Relaxed structures from a DFT study of interstitial Cl in amorphous InGaZnO4 of low density (4.75 g/cm³)

They can include metastable forms and reference structures, such as a clean host or a free molecule. Learned potentials proposed many of the starting structures, and made any amorphous part.

A periodic cell (ClGa24In24O96Zn24, charge -1), relaxed in r2SCAN:
169
Lattice="13.7357 0 0 0 13.7357 0 0 0 13.7357" pbc="T T T"
O 4.663 5.041 0.048
O 12.233 10.101 0.03
Ga 9.752 1.929 0.102
O 13.099 3.276 0.068
Ga 9.34 5.11 0.137
O 7.933 1.313 0.248
O 9.193 9.678 0.168
Ga 13.108 11.715 0.206
O 6.591 7.501 0.337
O 9.124 12.554 0.377
Ga 6.288 5.714 0.541
Zn 2.678 9.438 0.484
O 10.22 3.598 0.809
Zn 5.144 8.511 0.839
O 6.403 11.937 0.799
In 1.392 3.43 0.987
Zn 8.303 8.158 0.989
O 1.017 11.578 1.005
O 11.984 12.942 0.962
In 4.257 1.931 1.135
O 1.919 5.542 1.138
O 9.167 6.468 1.362
O 0.978 8.864 1.378
Ga 12.031 3.904 1.489
Zn 2.033 13.263 1.518
O 4.003 13.563 1.47
O 0.635 0.965 1.588
In 8.349 11.055 1.571
O 11.782 5.731 1.698
In 0.147 6.45 1.703
O 4.109 9.62 1.916
O 9.931 1.109 2.004
Zn 7.924 0.921 2.211
Ga 10.767 13.27 2.347
O 2.79 2.811 2.387
O 0.091 4.239 2.422
O 6.371 5.431 2.387
O 7.71 9.343 2.508
Zn 5.475 12.386 2.562
Ga 10.349 6.188 2.754
O 5.337 2.705 2.924
O 8.161 2.778 2.858
In 0.864 10.497 2.872
O 9.808 11.812 2.951
O 11.687 2.917 3.054
O 6.662 -0.001 3.207
Ga 6.766 3.827 3.195
Zn 0.082 0.2 3.37
Zn 3.748 4.019 3.361
Ga 9.887 2.801 3.484
O 12.668 10.201 3.536
O 1.488 12.583 3.461
O 13.634 7.118 3.581
Ga 4.01 9.69 3.736
O 10.439 7.669 3.806
O 11.989 13.247 3.784
O 9.737 4.794 3.861
Zn 12.25 8.404 3.945
In 5.853 6.674 4.01
Zn 8.697 8.793 4.016
O 4.595 11.441 3.99
In 13.378 3.368 4.2
Zn 5.574 1.107 4.259
O 4.199 5.431 4.395
O 2.236 9.963 4.369
In 11.122 11.227 4.469
O 7.754 7.141 4.582
O 4.576 8.177 4.607
O 3.787 0.592 4.949
O 10.014 1.703 4.947
In 2.983 12.398 4.942
O 13.647 1.458 4.991
O 6.945 4.543 4.966
Ga 8.563 5.546 5.085
Zn 11.693 0.82 5.204
Ga 0.026 6.61 5.354
O 9.727 9.741 5.39
Zn 3.386 6.746 5.522
O 13.701 4.771 5.604
O 1.613 7.381 5.867
O 12.419 7.758 5.9
O 5.698 1.985 6.037
In 10.431 7.905 6.29
Zn 1.814 9.681 6.295
O 11.478 11.586 6.411
Ga 3.872 1.545 6.518
Ga 6.707 3.431 6.504
O 9.428 6.102 6.589
O 2.518 11.489 6.722
Cl 8.237 12.937 6.706
Zn 0.462 0.947 6.832
In 9.341 1.404 6.924
O 8.489 3.299 6.895
O 11.387 0.686 7.145
Zn 9.896 10.749 7.254
O 2.451 0.601 7.418
Zn 13.263 4.126 7.419
O 3.638 6.333 7.45
O 3.455 2.981 7.545
O 11.395 3.588 7.578
O 13.686 13.005 7.693
Ga 11.879 12.728 7.813
O 6.137 4.275 8.009
In 1.768 7.048 7.987
O 9.939 8.949 8.049
O 1.361 9.088 8.022
In 9.765 4.707 8.104
O 0.127 2.375 8.182
O 0.064 5.814 8.165
In 1.821 12.477 8.431
In 4.137 4.706 8.569
O 10.542 11.809 8.813
O 9.589 1.619 9.029
In 11.742 2.004 8.956
In 2.114 2.197 9.026
O 10.917 6.185 9.316
O 2.311 4.278 9.616
Ga 12.748 6.195 9.599
Ga 6.815 3.883 9.713
In 10.775 8.282 9.741
O 8.536 4.492 9.785
O 11.877 0.031 9.919
O 12.844 8.058 9.911
O 1.59 11.179 10.033
O 1.633 0.315 10.069
O 1.913 7.239 10.096
In 0.927 9.146 10.076
O 6.856 2.084 10.337
Ga 10.379 12.682 10.383
O 5.252 4.533 10.464
Ga 8.647 1.55 10.566
O 11.61 3.256 10.589
Zn 13.564 0.1 10.749
Ga 1.589 5.561 10.742
O 3.589 1.989 10.805
Zn 9.998 4.168 11.089
O 13.511 5.314 11.067
Zn 5.339 1.202 11.249
O 8.886 13.528 11.178
Zn 13.03 3.515 11.798
O 10.71 8.432 11.78
O 10.751 11.533 11.817
Ga 2.235 1.222 11.903
O 0.389 1.743 11.885
O 9.011 2.651 12.05
In 4.093 3.77 12.05
O 5.782 13.236 11.992
In 1.76 11.627 12.051
O 2.54 5.167 12.223
O 0.842 9.663 12.154
O 10.308 5.534 12.403
O 13.61 12.757 12.479
Zn 11.614 6.831 12.588
O 2.696 13.397 12.745
Ga 10.586 9.951 12.788
O 11.149 1.09 12.986
Zn 7.215 2.869 12.974
O 3.415 10.759 13.006
In 7.565 13.192 12.983
O 5.382 2.316 13.059
Zn 10.679 12.974 13.1
O 2.699 2.475 13.361
In 4.532 12.389 13.45
O 7.584 4.669 13.522
O 13.178 7.186 13.534
Ga 13.685 8.915 13.548
O 3.595 7.851 13.577
In 13.117 1.022 13.664
Ga 3.142 6.146 13.668

A periodic cell (ClGa24In24O96Zn24, charge -1), relaxed in HSE06:
169
Lattice="13.7357 0 0 0 13.7357 0 0 0 13.7357" pbc="T T T"
O 12.244 10.115 0.002
Ga 9.758 1.915 0.113
O 13.108 3.264 0.082
O 4.654 5.052 0.05
Ga 9.329 5.093 0.145
O 9.207 9.674 0.148
O 7.941 1.296 0.249
Ga 13.133 11.715 0.21
O 6.592 7.488 0.329
O 9.119 12.534 0.352
Ga 6.281 5.709 0.549
Zn 2.676 9.44 0.494
O 10.225 3.589 0.801
Zn 5.131 8.507 0.778
O 6.402 11.933 0.786
In 1.396 3.444 0.98
Zn 8.305 8.154 0.97
O 11.989 12.925 0.955
In 4.243 1.93 1.123
O 1.873 5.552 1.078
O 1.014 11.575 1.051
O 9.177 6.464 1.355
O 0.967 8.88 1.372
O 3.994 13.57 1.441
Ga 12.03 3.892 1.492
In 8.37 11.042 1.548
O 0.624 0.935 1.602
Zn 2.033 13.247 1.575
O 11.782 5.711 1.716
In 0.125 6.445 1.694
O 4.109 9.573 1.921
O 9.936 1.089 1.999
Zn 7.937 0.924 2.224
Ga 10.778 13.259 2.339
O 2.802 2.832 2.361
O 0.098 4.222 2.424
O 6.36 5.432 2.398
O 7.74 9.35 2.492
Zn 5.49 12.384 2.551
Ga 10.344 6.184 2.753
O 5.346 2.703 2.919
O 8.171 2.789 2.856
In 0.859 10.485 2.893
O 9.821 11.798 2.933
O 11.671 2.935 3.066
O 6.661 0.001 3.208
Ga 6.771 3.827 3.198
Zn 0.079 0.185 3.395
Zn 3.779 4.006 3.367
Ga 9.88 2.828 3.517
O 1.494 12.573 3.501
O 13.636 7.113 3.567
O 12.674 10.194 3.566
Ga 4.007 9.676 3.732
O 10.43 7.663 3.797
O 11.979 13.242 3.785
O 9.723 4.808 3.873
Zn 12.243 8.388 3.944
In 5.845 6.669 4.018
Zn 8.689 8.785 4.02
O 4.585 11.431 3.971
In 13.369 3.364 4.192
Zn 5.584 1.105 4.274
O 4.21 5.427 4.404
O 2.236 9.95 4.373
In 11.117 11.218 4.458
O 7.733 7.14 4.595
O 4.585 8.174 4.61
In 3.008 12.395 4.95
O 3.8 0.58 4.97
O 13.629 1.468 4.99
O 10.001 1.723 4.967
O 6.958 4.53 4.971
Ga 8.554 5.558 5.097
Zn 11.671 0.818 5.2
Ga 0.024 6.597 5.337
O 9.737 9.728 5.391
Zn 3.4 6.738 5.541
O 13.663 4.763 5.59
O 1.61 7.331 5.869
O 12.408 7.731 5.887
O 5.698 1.993 6.047
In 10.436 7.903 6.291
Zn 1.834 9.715 6.314
O 11.421 11.636 6.387
Ga 3.88 1.54 6.531
Ga 6.711 3.431 6.514
O 9.426 6.113 6.595
O 2.536 11.517 6.732
Zn 0.447 0.957 6.839
Cl 8.146 13.019 6.773
In 9.336 1.419 6.943
O 8.487 3.306 6.917
O 11.38 0.705 7.151
Zn 9.904 10.738 7.262
O 2.446 0.614 7.417
Zn 13.25 4.136 7.417
O 3.643 6.334 7.473
O 3.467 2.975 7.555
O 11.384 3.606 7.612
O 13.677 12.99 7.669
Ga 11.868 12.746 7.801
O 6.135 4.274 8.014
In 1.768 7.043 7.978
O 1.371 9.075 8.017
In 9.762 4.726 8.111
O 9.962 8.94 8.05
O 0.121 2.382 8.184
O 0.074 5.813 8.175
In 1.81 12.501 8.429
In 4.143 4.702 8.57
O 10.541 11.826 8.803
O 9.591 1.626 9.041
In 11.732 2.017 8.967
In 2.108 2.206 9.012
O 10.935 6.191 9.322
O 2.318 4.275 9.595
Ga 12.766 6.204 9.607
Ga 6.82 3.891 9.713
In 10.789 8.272 9.734
O 8.54 4.501 9.783
O 11.879 0.041 9.915
O 12.852 8.069 9.904
O 1.617 0.338 10.043
O 1.603 11.179 10.014
O 1.906 7.238 10.082
In 0.939 9.144 10.066
O 6.86 2.095 10.34
Ga 10.38 12.694 10.372
O 5.255 4.53 10.464
Ga 8.643 1.549 10.569
O 11.61 3.246 10.607
Ga 1.604 5.556 10.72
Zn 13.561 0.1 10.767
O 3.586 2 10.805
Zn 9.996 4.163 11.101
O 13.534 5.304 11.056
Zn 5.335 1.2 11.234
O 8.887 13.528 11.172
Zn 13.036 3.513 11.803
O 10.699 8.454 11.756
O 10.758 11.547 11.801
Ga 2.238 1.225 11.895
O 0.392 1.728 11.905
In 4.105 3.767 12.049
In 1.785 11.618 12.023
O 5.797 13.239 11.991
O 9.009 2.639 12.056
O 0.852 9.662 12.142
O 2.572 5.167 12.188
O 10.286 5.537 12.416
O 13.649 12.745 12.488
Zn 11.557 6.867 12.614
O 2.739 13.385 12.662
Ga 10.593 9.969 12.768
O 11.165 1.086 13.01
Zn 7.217 2.853 12.99
O 3.416 10.772 13.02
In 7.569 13.188 12.978
O 5.373 2.319 13.067
Zn 10.687 12.972 13.104
O 2.69 2.475 13.359
In 4.537 12.4 13.43
O 3.573 7.852 13.548
Ga 13.687 8.922 13.539
O 7.574 4.651 13.551
Ga 3.133 6.147 13.642
O 13.13 7.211 13.557
In 13.13 1.018 13.677
